Relaxed structures from a DFT study of these cases:
- Mo(C6H6)2 adsorbed on a full inhibitor layer of acetic acid (bound by AcOH + OH* → C2H3O2* + H2O; 3.4 per nm²) on amorphous SiO2 with 4.1 OH per nm²
- the reaction [C2H3O2]* + Mo(C6H6)2 → [C2H3O2]Mo(C6H6)* + C6H6 at a full inhibitor layer of acetic acid (bound by AcOH + OH* → C2H3O2* + H2O; 3.4 per nm²) on amorphous SiO2 with 4.1 OH per nm²
- the reaction O-H* + Mo(C6H6)2 → O-Mo(C6H6)(C6H6·H)* at a full inhibitor layer of acetic acid (bound by AcOH + OH* → C2H3O2* + H2O; 3.4 per nm²) on amorphous SiO2 with 4.1 OH per nm²
- Mo(C6H6)2 adsorbed on a full inhibitor layer of acetic acid (bound by AcOH + OH* → C2H3O2* + H2O; 3.4 per nm²), less one molecule per cell, on amorphous SiO2 with 4.1 OH per nm²
- the reaction O-H* + Mo(C6H6)2 → O-Mo(C6H6)(C6H6·H)* at a full inhibitor layer of acetic acid (bound by AcOH + OH* → C2H3O2* + H2O; 3.4 per nm²), less one molecule per cell, on amorphous SiO2 with 4.1 OH per nm²
- the reaction [C2H3O2]* + Mo(C6H6)2 → [C2H3O2]Mo(C6H6)* + C6H6 at a full inhibitor layer of acetic acid (bound by AcOH + OH* → C2H3O2* + H2O; 3.4 per nm²), less one molecule per cell, on amorphous SiO2 with 4.1 OH per nm²

They can include metastable forms and reference structures, such as a clean host or a free molecule. Learned potentials proposed many of the starting structures, and made any amorphous part.

A slab (C22H34MoO65Si29), relaxed in r2SCAN+rVV10 with the first 34 atoms held:
151
Lattice="12.0481 0 0 -0.1842 12.0409 0 0 0 30" pbc="T T F"
H 6.495 8.504 6
H 1.397 2.37 6.221
H 5.891 4.253 6.189
H 11.44 11.547 6.236
O 0.269 11.591 6.618
O 0.771 2.226 6.933
O 8.161 3.645 7.092
H 10.633 4.226 7.212
Si 6.606 3.958 7.436
Si 6.571 8.685 7.449
Si 0.771 0.764 7.654
O 7.192 10.182 7.744
H 2.94 4.14 7.884
Si 9.444 3.98 8.027
O 5.941 2.668 8.148
O 7.549 7.546 8.092
O 5.076 8.57 8.086
O 2.237 0.405 8.21
O 6.488 5.182 8.481
O 9.145 0.083 8.704
O 11.695 0.874 8.784
O 9.067 5.368 8.81
O 3.884 10.753 8.875
O 9.703 2.679 8.951
Si 7.654 6.183 8.968
Si 7.948 10.878 9.001
Si 3.326 0.06 9.346
Si 10.2 1.178 9.301
Si 4.285 9.267 9.312
O 8.806 9.659 9.647
O 2.968 8.441 9.835
O 6.863 11.426 10.101
O 5.329 9.28 10.562
O 2.308 11.819 10.685
Si 3.002 4.299 9.33
O 2.995 5.893 9.479
O 4.473 1.164 9.66
Si 5.353 2.52 9.656
O 4.374 3.749 9.988
O 1.794 3.582 10.14
O 7.307 6.455 10.521
Si 2.842 7.027 10.589
O 6.543 2.646 10.764
O 10.342 1.106 10.908
Si 9.202 9.473 11.214
O 1.413 6.79 11.322
O 10.691 9.985 11.484
O 11.745 3.286 11.578
O 4.133 7.04 11.589
Si 1.318 3.315 11.67
O 9.003 7.963 11.735
Si 7.112 11.483 11.708
O 9.053 3.18 11.765
Si 10.467 2.372 11.925
Si 4.97 8.407 11.925
Si 7.608 2.463 11.962
Si 7.66 7.082 11.96
Si 1.996 0.292 12.131
O 7.911 0.881 12.066
O 8.198 10.376 12.091
O 1.967 1.922 12.211
O 0.308 11.81 12.295
O 6.406 7.963 12.524
O 1.758 4.571 12.625
O 5.877 11.258 12.734
Si 1.224 6.104 12.795
Si 11.428 10.605 12.781
O 3.999 9.25 12.901
O 7.965 5.939 13.05
O 2.761 11.607 13.219
O 10.735 1.832 13.423
O 7.073 2.854 13.448
O 11.761 6.069 13.412
O 0.241 9.364 13.353
O 1.966 7.218 13.733
O 10.351 11.246 13.841
Si 3.345 10.296 13.959
Si 10.241 0.691 14.438
H 5.787 4.506 14.353
Si 1.158 8.493 14.368
Si 5.886 11.375 14.37
Si 8.517 5.802 14.56
H 4.857 5.975 14.577
O 9.087 4.307 14.717
O 6.127 0.873 14.789
O 8.706 1.05 14.788
Si 7.342 1.923 14.757
O 9.71 6.877 14.841
Si 11.282 6.539 14.903
O 2.276 9.518 14.901
O 7.151 10.469 14.92
O 4.522 10.77 14.948
C 5.292 5.119 15.107
O 0.986 0.3 15.207
O 0.093 7.829 15.408
H 9.326 3.973 15.609
H 4.486 4.569 15.587
O 1.538 4.927 15.601
H 9.291 9.363 15.581
O 7.38 6.222 15.663
O 10.963 0.756 15.928
O 11.433 5.349 16.048
C 0.206 0.387 16.121
O 7.176 2.779 16.142
C 6.25 5.625 16.122
H 3.155 6.858 16.234
H 4.806 8.73 16.189
C 7.621 10.548 16.198
C 0.559 4.712 16.274
C 8.683 9.542 16.464
H 8.189 8.598 16.728
O 7.18 11.341 16.993
O 9.172 3.087 17.106
C 3.652 7.184 17.139
C 4.573 8.229 17.121
C 8.001 2.791 17.216
H 11.659 3.098 17.269
O 6.048 5.619 17.334
H 9.287 9.859 17.312
C 0.467 3.758 17.415
C 0.509 0.08 17.55
H 1.393 3.198 17.507
H 1.584 0.087 17.712
H -0.051 11.116 17.763
H 9.442 7.154 18.117
H -0.004 0.767 18.22
H 0.271 4.319 18.332
C 3.435 6.515 18.342
C 5.193 8.675 18.291
H 5.805 9.569 18.261
H 6.793 1.5 18.362
H 2.781 5.648 18.362
C 7.303 2.457 18.481
H 6.548 3.228 18.664
H 8.958 4.806 18.787
C 8.799 6.953 18.967
Mo 6.614 6.712 19.052
H 8.01 2.424 19.304
C 8.571 5.617 19.394
H 8.419 9.06 19.447
C 4.051 6.925 19.523
C 4.881 8.084 19.55
C 8.235 8.03 19.731
C 7.661 5.332 20.439
H 3.797 6.437 20.456
H 5.023 8.634 20.47
H 7.427 4.309 20.707
C 7.471 7.746 20.886
C 7.078 6.415 21.178
H 7.021 8.565 21.434
H 6.399 6.211 21.997

A slab (C22H34MoO65Si29), relaxed in r2SCAN+rVV10 with the first 34 atoms held:
151
Lattice="12.0481 0 0 -0.1842 12.0409 0 0 0 30" pbc="T T F"
H 6.495 8.504 6
H 1.397 2.37 6.221
H 5.891 4.253 6.189
H 11.44 11.547 6.236
O 0.269 11.591 6.618
O 0.771 2.226 6.933
O 8.161 3.645 7.092
H 10.633 4.226 7.212
Si 6.606 3.958 7.436
Si 6.571 8.685 7.449
Si 0.771 0.764 7.654
O 7.192 10.182 7.744
H 2.94 4.14 7.884
Si 9.444 3.98 8.027
O 5.941 2.668 8.148
O 7.549 7.546 8.092
O 5.076 8.57 8.086
O 2.237 0.405 8.21
O 6.488 5.182 8.481
O 9.145 0.083 8.704
O 11.695 0.874 8.784
O 9.067 5.368 8.81
O 3.884 10.753 8.875
O 9.703 2.679 8.951
Si 7.654 6.183 8.968
Si 7.948 10.878 9.001
Si 3.326 0.06 9.346
Si 10.2 1.178 9.301
Si 4.285 9.267 9.312
O 8.806 9.659 9.647
O 2.968 8.441 9.835
O 6.863 11.426 10.101
O 5.329 9.28 10.562
O 2.308 11.819 10.685
Si 3.006 4.298 9.33
O 2.999 5.893 9.465
O 4.471 1.165 9.659
Si 5.354 2.518 9.656
O 4.377 3.749 9.989
O 1.8 3.587 10.148
O 7.306 6.45 10.521
Si 2.846 7.022 10.581
O 6.545 2.633 10.76
O 10.34 1.108 10.91
Si 9.206 9.478 11.215
O 1.415 6.776 11.309
O 10.687 10.005 11.51
O 11.75 3.28 11.579
O 4.139 7.029 11.576
Si 1.324 3.312 11.677
O 9.006 7.964 11.725
Si 7.112 11.48 11.707
O 9.045 3.185 11.763
Si 10.461 2.379 11.921
Si 4.965 8.402 11.919
Si 7.602 2.459 11.967
Si 7.656 7.093 11.952
Si 2.007 0.286 12.14
O 7.91 0.876 12.082
O 8.199 10.375 12.089
O 1.979 1.92 12.215
O 0.317 11.815 12.324
O 6.407 7.977 12.514
O 1.757 4.569 12.637
O 5.873 11.235 12.721
Si 1.224 6.105 12.787
Si 11.409 10.631 12.815
O 3.972 9.239 12.874
O 7.957 5.96 13.059
O 2.776 11.604 13.233
O 10.701 1.868 13.433
O 7.059 2.857 13.443
O 11.763 6.065 13.412
O 0.202 9.383 13.405
O 1.955 7.23 13.717
O 10.332 11.297 13.864
Si 3.355 10.277 13.958
Si 1.153 8.495 14.374
Si 5.905 11.331 14.357
Si 10.209 0.741 14.465
Si 8.449 5.979 14.591
O 6.119 0.83 14.778
Si 7.284 1.941 14.773
H 5.605 4.684 14.76
O 9.728 6.963 14.784
O 8.686 1.126 14.86
Si 11.279 6.551 14.895
O 2.279 9.514 14.904
O 7.237 10.494 14.868
O 4.558 10.695 14.941
O 8.852 4.461 14.975
H 4.603 3.279 15.088
O 0.987 0.387 15.245
O 0.12 7.806 15.43
O 7.184 6.603 15.469
C 5.116 4.123 15.561
H 9.236 9.235 15.627
O 1.483 4.925 15.729
O 10.951 0.832 15.945
H 9.184 4.364 15.876
O 11.348 5.34 16.023
O 7.073 2.782 16.144
H 4.369 4.742 16.051
C 0.205 0.491 16.156
C 7.537 10.434 16.197
C 0.464 4.706 16.334
C 8.859 9.799 16.475
C 6.096 3.62 16.561
H 9.564 10.603 16.709
C 7.32 6.69 16.822
O 6.791 10.877 17.033
H 3.239 2.313 17.09
H 5.221 6.74 17.137
H 4.906 0.463 17.21
H 6.008 8.307 17.239
H 11.488 3.102 17.281
O 8.343 6.347 17.364
H 8.783 9.17 17.361
C 0.288 3.761 17.472
C 6.115 7.249 17.494
C 0.511 0.236 17.595
H 1.195 3.186 17.635
H 1.555 0.466 17.802
O 6.08 3.899 17.76
H 0.176 11.209 17.778
H 9.36 1.8 18.048
C 3.81 2.149 17.997
C 4.747 1.111 18.064
H 9.281 4.316 18.169
H 11.892 0.786 18.256
H 0.035 4.324 18.374
H 6.211 7.136 18.57
C 8.996 2.305 18.937
C 9.008 3.721 19.035
H 3.031 3.867 19.038
C 3.693 3.008 19.089
C 5.472 0.862 19.23
H 5.908 12.017 19.279
Mo 6.941 2.898 19.405
H 8.533 0.459 20.019
C 8.533 1.542 20.065
C 8.402 4.389 20.128
H 8.319 5.468 20.123
C 4.447 2.811 20.246
C 5.297 1.675 20.388
H 4.294 3.464 21.098
C 8.1 2.208 21.236
C 7.911 3.615 21.236
H 5.567 1.308 21.369
H 7.715 1.623 22.063
H 7.488 4.111 22.101

A slab (C22H34MoO65Si29), relaxed in r2SCAN+rVV10 with the first 34 atoms held:
151
Lattice="12.0481 0 0 -0.1842 12.0409 0 0 0 30" pbc="T T F"
H 6.495 8.504 6
H 1.397 2.37 6.221
H 5.891 4.253 6.189
H 11.44 11.547 6.236
O 0.269 11.591 6.618
O 0.771 2.226 6.933
O 8.161 3.645 7.092
H 10.633 4.226 7.212
Si 6.606 3.958 7.436
Si 6.571 8.685 7.449
Si 0.771 0.764 7.654
O 7.192 10.182 7.744
H 2.94 4.14 7.884
Si 9.444 3.98 8.027
O 5.941 2.668 8.148
O 7.549 7.546 8.092
O 5.076 8.57 8.086
O 2.237 0.405 8.21
O 6.488 5.182 8.481
O 9.145 0.083 8.704
O 11.695 0.874 8.784
O 9.067 5.368 8.81
O 3.884 10.753 8.875
O 9.703 2.679 8.951
Si 7.654 6.183 8.968
Si 7.948 10.878 9.001
Si 3.326 0.06 9.346
Si 10.2 1.178 9.301
Si 4.285 9.267 9.312
O 8.806 9.659 9.647
O 2.968 8.441 9.835
O 6.863 11.426 10.101
O 5.329 9.28 10.562
O 2.308 11.819 10.685
Si 3.001 4.296 9.329
O 2.989 5.89 9.48
O 4.472 1.165 9.661
Si 5.352 2.522 9.656
O 4.373 3.751 9.987
O 1.794 3.568 10.129
O 7.306 6.46 10.519
Si 2.839 7.027 10.589
O 6.543 2.654 10.761
O 10.333 1.103 10.908
Si 9.203 9.475 11.214
O 1.408 6.796 11.318
O 10.691 9.993 11.48
O 11.744 3.28 11.565
O 4.133 7.039 11.586
Si 1.317 3.31 11.66
O 9.005 7.965 11.739
Si 7.11 11.484 11.711
O 9.05 3.176 11.773
Si 10.466 2.37 11.924
Si 4.971 8.405 11.922
Si 7.599 2.469 11.967
Si 7.664 7.08 11.959
Si 1.997 0.292 12.131
O 7.896 0.886 12.069
O 8.201 10.38 12.092
O 1.975 1.923 12.213
O 0.301 11.833 12.291
O 6.408 7.959 12.524
O 1.754 4.573 12.603
Si 1.212 6.1 12.786
Si 11.428 10.62 12.774
O 5.888 11.246 12.75
O 4.003 9.245 12.901
O 7.964 5.921 13.033
O 2.749 11.596 13.226
O 0.267 9.388 13.325
O 10.757 1.827 13.417
O 7.05 2.87 13.446
O 11.743 6.072 13.389
O 1.953 7.211 13.729
O 10.346 11.247 13.839
H 5.556 4.93 14.02
Si 3.346 10.286 13.963
Si 1.151 8.496 14.344
Si 10.239 0.697 14.432
H 5.028 6.551 14.435
Si 5.894 11.376 14.386
Si 8.531 5.725 14.531
O 9.175 4.254 14.637
O 6.125 0.879 14.795
O 8.705 1.076 14.761
Si 7.335 1.937 14.755
C 5.16 5.541 14.833
Si 11.268 6.533 14.886
O 9.686 6.835 14.851
O 2.285 9.492 14.905
O 4.525 10.763 14.95
O 7.142 10.479 14.978
H 4.2 5.154 15.167
O 0.949 0.103 15.287
O 0.055 7.85 15.364
H 9.375 3.923 15.543
O 1.538 4.867 15.47
O 7.388 6.014 15.664
H 9.427 9.512 15.788
O 10.95 0.76 15.927
O 11.476 5.36 16.036
C 6.122 5.591 15.974
O 7.177 2.813 16.125
C 0.148 0.283 16.17
C 0.598 4.701 16.21
C 7.663 10.604 16.239
H 8.131 8.544 16.454
C 8.631 9.511 16.536
H 2.45 7.036 16.698
H 5.289 8.857 16.707
O 7.362 11.506 16.974
O 9.158 3.208 17.092
O 5.857 5.348 17.119
C 7.987 2.915 17.205
H 1.437 3.148 17.384
H 11.68 3.231 17.405
C 0.565 3.796 17.393
H 3.963 10.848 17.396
H 9.035 9.636 17.537
H 1.036 8.913 17.572
C 0.19 12.039 17.619
C 2.304 7.161 17.765
C 5.192 9.1 17.761
H 1.215 11.717 17.784
H 11.547 11.254 17.933
H 0.138 0.879 18.218
C 4.428 10.228 18.153
H 0.585 4.417 18.293
H 3.593 5.491 18.275
C 1.511 8.226 18.262
H 6.36 7.399 18.441
H 6.924 1.625 18.471
C 7.276 2.66 18.48
H 6.403 3.311 18.527
C 2.95 6.273 18.663
C 5.805 8.28 18.741
Mo 3.579 8.385 19.175
H 7.936 2.833 19.325
C 4.27 10.529 19.528
C 1.36 8.405 19.662
H 3.67 11.381 19.83
H 0.767 9.229 20.043
C 2.792 6.449 20.063
C 5.641 8.582 20.116
C 4.87 9.704 20.511
C 1.999 7.514 20.562
H 3.303 5.786 20.752
H 6.09 7.941 20.866
H 1.898 7.66 21.632
H 4.736 9.928 21.563

A slab (C10H22O65Si29), relaxed in r2SCAN+rVV10 with the first 34 atoms held:
126
Lattice="12.0481 0 0 -0.1842 12.0409 0 0 0 27.5" pbc="T T F"
H 6.495 8.504 6
H 1.397 2.37 6.221
H 5.891 4.253 6.189
H 11.44 11.547 6.235
O 0.269 11.591 6.618
O 0.771 2.226 6.933
O 8.161 3.645 7.092
H 10.633 4.226 7.212
Si 6.606 3.958 7.436
Si 6.571 8.685 7.449
Si 0.771 0.764 7.654
O 7.192 10.182 7.743
H 2.94 4.14 7.884
Si 9.444 3.98 8.027
O 5.941 2.668 8.148
O 7.549 7.546 8.092
O 5.076 8.57 8.086
O 2.237 0.405 8.21
O 6.488 5.182 8.481
O 9.145 0.083 8.704
O 11.695 0.874 8.784
O 9.067 5.368 8.81
O 3.884 10.753 8.875
O 9.703 2.679 8.951
Si 7.654 6.183 8.968
Si 7.948 10.878 9
Si 3.326 0.06 9.347
Si 10.2 1.178 9.301
Si 4.285 9.267 9.312
O 8.806 9.659 9.647
O 2.968 8.441 9.835
O 6.863 11.426 10.101
O 5.329 9.28 10.562
O 2.308 11.819 10.685
Si 3.002 4.295 9.329
O 2.996 5.889 9.476
O 4.473 1.164 9.66
Si 5.353 2.52 9.656
O 4.374 3.749 9.988
O 1.795 3.568 10.132
O 7.305 6.458 10.519
Si 2.842 7.024 10.584
O 6.543 2.646 10.762
O 10.337 1.103 10.908
Si 9.2 9.473 11.215
O 1.41 6.788 11.309
O 10.689 9.989 11.487
O 11.745 3.279 11.573
O 4.134 7.038 11.584
Si 1.319 3.306 11.663
O 9.005 7.962 11.737
Si 7.108 11.484 11.711
O 9.049 3.176 11.769
Si 10.464 2.37 11.925
Si 4.971 8.405 11.922
Si 7.601 2.464 11.967
Si 7.663 7.08 11.958
Si 1.999 0.285 12.135
O 7.905 0.882 12.072
O 8.194 10.375 12.091
O 1.97 1.917 12.214
O 0.308 11.812 12.302
O 6.408 7.959 12.522
O 1.76 4.569 12.605
O 5.879 11.261 12.746
Si 1.222 6.099 12.78
Si 11.423 10.609 12.785
O 4.005 9.244 12.903
O 7.964 5.924 13.035
O 2.759 11.594 13.227
O 10.741 1.825 13.42
O 7.05 2.862 13.447
O 11.755 6.068 13.388
O 0.238 9.371 13.359
O 1.96 7.216 13.715
O 10.338 11.247 13.842
Si 3.352 10.283 13.969
H 5.591 4.823 14.111
H 5.103 6.493 14.332
Si 10.228 0.695 14.436
Si 1.155 8.484 14.358
Si 5.89 11.375 14.384
Si 8.543 5.723 14.526
O 9.181 4.247 14.614
O 6.126 0.875 14.808
O 8.698 1.071 14.786
Si 7.331 1.938 14.762
C 5.194 5.53 14.841
O 9.704 6.826 14.846
Si 11.284 6.517 14.887
O 2.281 9.496 14.905
O 7.158 10.476 14.935
O 4.529 10.755 14.959
H 4.215 5.211 15.19
O 0.963 0.208 15.258
O 0.087 7.814 15.394
H 9.395 3.91 15.512
O 1.553 4.88 15.484
O 7.42 6.011 15.676
H 9.43 9.536 15.708
O 10.944 0.756 15.929
O 11.47 5.318 16.017
C 6.129 5.678 15.996
O 7.158 2.826 16.127
C 0.166 0.339 16.151
C 0.592 4.653 16.177
C 7.624 10.539 16.218
H 8.202 8.51 16.409
C 8.659 9.499 16.478
O 7.219 11.351 17.009
O 9.163 3.186 17.062
H 1.383 2.993 17.236
C 7.976 2.978 17.194
H 11.631 3.106 17.23
O 5.833 5.579 17.153
C 0.523 3.655 17.282
H 9.082 9.641 17.468
C 0.42 0.042 17.593
H 11.794 11.136 17.833
H 1.302 11.989 17.773
H 12.019 0.803 18.229
H 0.525 4.191 18.235
C 7.252 2.893 18.486
H 6.455 3.639 18.481
H 6.789 1.907 18.563
H 7.936 3.064 19.311

A slab (C10H22O65Si29), relaxed in r2SCAN+rVV10 with the first 34 atoms held:
126
Lattice="12.0481 0 0 -0.1842 12.0409 0 0 0 27.5" pbc="T T F"
H 6.495 8.504 6
H 1.397 2.37 6.221
H 5.891 4.253 6.189
H 11.44 11.547 6.235
O 0.269 11.591 6.618
O 0.771 2.226 6.933
O 8.161 3.645 7.092
H 10.633 4.226 7.212
Si 6.606 3.958 7.436
Si 6.571 8.685 7.449
Si 0.771 0.764 7.654
O 7.192 10.182 7.743
H 2.94 4.14 7.884
Si 9.444 3.98 8.027
O 5.941 2.668 8.148
O 7.549 7.546 8.092
O 5.076 8.57 8.086
O 2.237 0.405 8.21
O 6.488 5.182 8.481
O 9.145 0.083 8.704
O 11.695 0.874 8.784
O 9.067 5.368 8.81
O 3.884 10.753 8.875
O 9.703 2.679 8.951
Si 7.654 6.183 8.968
Si 7.948 10.878 9
Si 3.326 0.06 9.347
Si 10.2 1.178 9.301
Si 4.285 9.267 9.312
O 8.806 9.659 9.647
O 2.968 8.441 9.835
O 6.863 11.426 10.101
O 5.329 9.28 10.562
O 2.308 11.819 10.685
Si 3.003 4.295 9.33
O 2.995 5.89 9.476
O 4.472 1.164 9.658
Si 5.353 2.52 9.656
O 4.375 3.75 9.988
O 1.796 3.567 10.132
O 7.306 6.457 10.519
Si 2.842 7.025 10.585
O 6.543 2.643 10.762
O 10.337 1.104 10.908
Si 9.199 9.472 11.215
O 1.409 6.79 11.309
O 10.688 9.988 11.485
O 11.745 3.28 11.572
O 4.134 7.038 11.584
Si 1.319 3.308 11.664
O 9.004 7.961 11.738
Si 7.107 11.483 11.712
O 9.049 3.176 11.764
Si 10.465 2.371 11.924
Si 4.971 8.405 11.922
Si 7.602 2.463 11.966
Si 7.664 7.078 11.96
Si 1.998 0.286 12.135
O 7.907 0.881 12.072
O 8.193 10.374 12.09
O 1.97 1.918 12.213
O 0.306 11.814 12.294
O 6.408 7.959 12.522
O 1.759 4.571 12.605
O 5.879 11.261 12.746
Si 1.219 6.101 12.781
Si 11.424 10.611 12.78
O 4.004 9.243 12.904
O 7.963 5.921 13.036
O 2.757 11.592 13.224
O 10.739 1.828 13.42
O 7.054 2.861 13.446
O 11.752 6.071 13.387
O 0.24 9.374 13.354
O 1.958 7.221 13.714
O 10.343 11.249 13.84
Si 3.351 10.283 13.968
H 5.59 4.808 14.087
H 5.107 6.478 14.322
Si 10.232 0.696 14.436
Si 1.152 8.487 14.357
Si 5.89 11.374 14.385
Si 8.539 5.716 14.529
O 9.188 4.245 14.613
O 6.13 0.875 14.806
O 8.701 1.069 14.79
Si 7.335 1.938 14.761
C 5.192 5.511 14.822
O 9.699 6.823 14.85
Si 11.279 6.518 14.886
O 2.277 9.501 14.905
O 7.161 10.476 14.931
O 4.528 10.756 14.957
O 0.974 0.271 15.222
H 4.211 5.19 15.164
O 0.08 7.819 15.39
H 9.395 3.908 15.514
O 1.565 4.917 15.481
O 7.412 5.993 15.676
H 9.447 9.592 15.712
O 10.951 0.753 15.929
O 11.477 5.32 16.016
C 6.121 5.64 15.984
C 0.188 0.37 16.13
O 7.165 2.829 16.123
C 0.609 4.674 16.176
C 7.607 10.537 16.221
H 8.251 8.529 16.418
C 8.677 9.533 16.483
O 7.157 11.321 17.016
O 9.162 3.199 17.072
O 5.82 5.509 17.136
C 7.978 2.967 17.197
H 11.724 3.043 17.156
H 1.475 3.089 17.287
C 0.558 3.673 17.277
H 9.097 9.69 17.473
C 0.476 0.064 17.562
H 1.549 0.005 17.722
H -0.159 11.137 17.796
H 0.014 0.8 18.219
H 0.438 4.197 18.228
H 6.815 1.832 18.532
C 7.25 2.832 18.483
H 6.432 3.555 18.488
H 7.923 3.003 19.318

A slab (C22H34MoO65Si29), relaxed in r2SCAN+rVV10 with the first 34 atoms held:
151
Lattice="12.0481 0 0 -0.1842 12.0409 0 0 0 30" pbc="T T F"
H 6.495 8.504 6
H 1.397 2.37 6.221
H 5.891 4.253 6.189
H 11.44 11.547 6.236
O 0.269 11.591 6.618
O 0.771 2.226 6.933
O 8.161 3.645 7.092
H 10.633 4.226 7.212
Si 6.606 3.958 7.436
Si 6.571 8.685 7.449
Si 0.771 0.764 7.654
O 7.192 10.182 7.744
H 2.94 4.14 7.884
Si 9.444 3.98 8.027
O 5.941 2.668 8.148
O 7.549 7.546 8.092
O 5.076 8.57 8.086
O 2.237 0.405 8.21
O 6.488 5.182 8.481
O 9.145 0.083 8.704
O 11.695 0.874 8.784
O 9.067 5.368 8.81
O 3.884 10.753 8.875
O 9.703 2.679 8.951
Si 7.654 6.183 8.968
Si 7.948 10.878 9.001
Si 3.326 0.06 9.346
Si 10.2 1.178 9.301
Si 4.285 9.267 9.312
O 8.806 9.659 9.647
O 2.968 8.441 9.835
O 6.863 11.426 10.101
O 5.329 9.28 10.562
O 2.308 11.819 10.685
Si 3.009 4.3 9.326
O 3.027 5.895 9.444
O 4.474 1.163 9.661
Si 5.355 2.519 9.659
O 4.371 3.743 9.99
O 1.796 3.608 10.154
O 7.341 6.406 10.547
Si 2.859 7.019 10.56
O 6.533 2.663 10.778
O 10.312 1.074 10.909
O 1.404 6.788 11.237
Si 9.202 9.458 11.214
O 11.731 3.242 11.55
O 10.704 9.95 11.47
O 4.129 7.028 11.578
O 9.055 3.173 11.739
Si 1.297 3.309 11.667
O 8.987 7.955 11.744
Si 7.107 11.47 11.709
Si 10.45 2.344 11.914
Si 4.96 8.404 11.917
Si 7.601 2.484 11.974
Si 7.657 7.054 11.998
Si 1.981 0.283 12.13
O 7.844 0.89 12.104
O 8.233 10.403 12.084
O 1.964 1.925 12.223
O 0.281 11.827 12.27
O 6.395 7.967 12.494
O 1.656 4.587 12.64
Si 1.136 6.142 12.698
O 5.873 11.16 12.708
Si 11.427 10.597 12.76
O 3.965 9.223 12.89
O 7.916 5.999 13.198
O 11.655 6.213 13.238
O 2.717 11.573 13.223
O 0.275 9.385 13.336
O 10.694 1.831 13.427
O 7.165 2.936 13.479
O 1.915 7.165 13.704
O 10.338 11.235 13.811
Si 3.323 10.264 13.963
Si 5.855 11.353 14.338
Si 10.207 0.664 14.425
Si 1.143 8.467 14.355
O 6.06 0.896 14.593
H 5.596 5.657 14.619
H 4.27 6.841 14.586
Si 7.306 1.89 14.718
O 8.684 1.046 14.805
Si 8.206 6.315 14.795
Si 11.219 6.559 14.791
O 9.692 6.989 14.823
O 2.281 9.455 14.909
O 4.494 10.772 14.93
H 1.825 3.518 14.99
O 7.167 10.59 14.97
O 0.973 0.194 15.222
C 5.07 6.416 15.197
O 7.224 7.577 15.233
H 0.236 2.86 15.371
O 0.064 7.803 15.365
H 4.573 3.018 15.473
O 11.528 5.188 15.635
C 5.949 7.54 15.676
C 1.073 3.42 15.777
O 8.06 5.147 15.835
O 10.949 0.697 15.907
C 0.159 0.215 16.111
O 7.185 2.651 16.149
H 4.591 5.965 16.067
C 0.669 4.797 16.199
H 8.853 9.221 16.197
C 7.407 10.785 16.304
O 5.552 8.408 16.411
C 4.797 2.837 16.527
H 1.534 2.895 16.613
H 9.48 10.833 16.569
H 4.672 1.765 16.693
C 6.202 3.228 16.827
C 8.663 10.132 16.758
O 1.295 5.504 16.938
O 6.69 11.482 16.975
H 4.121 3.411 17.156
H 9.101 3.163 17.298
H 9.961 7.675 17.382
C 0.189 11.757 17.498
H 11.754 10.778 17.581
H 11.293 2.441 17.65
O 6.493 4.027 17.704
H 1.252 11.634 17.688
H 7.479 7.91 17.779
H 8.618 9.953 17.829
Mo 8.434 5.112 17.916
C 9.451 7.069 18.118
H 11.952 0.364 18.239
H 11.421 4.051 18.279
C 9.431 3.224 18.363
C 8.078 7.286 18.433
C 10.941 3.086 18.47
H 11.256 6.045 18.752
C 10.188 6.139 18.901
H 7.61 2.191 18.996
C 8.663 2.328 19.209
C 7.383 6.445 19.327
H 6.312 6.542 19.443
C 11.432 2.518 19.763
C 9.521 5.431 19.934
H 0.441 2.611 19.987
C 8.117 5.484 20.091
C 9.202 1.729 20.298
H 10.066 4.67 20.48
C 10.605 1.88 20.608
H 7.616 4.843 20.803
H 8.579 1.132 20.953
H 10.988 1.458 21.531
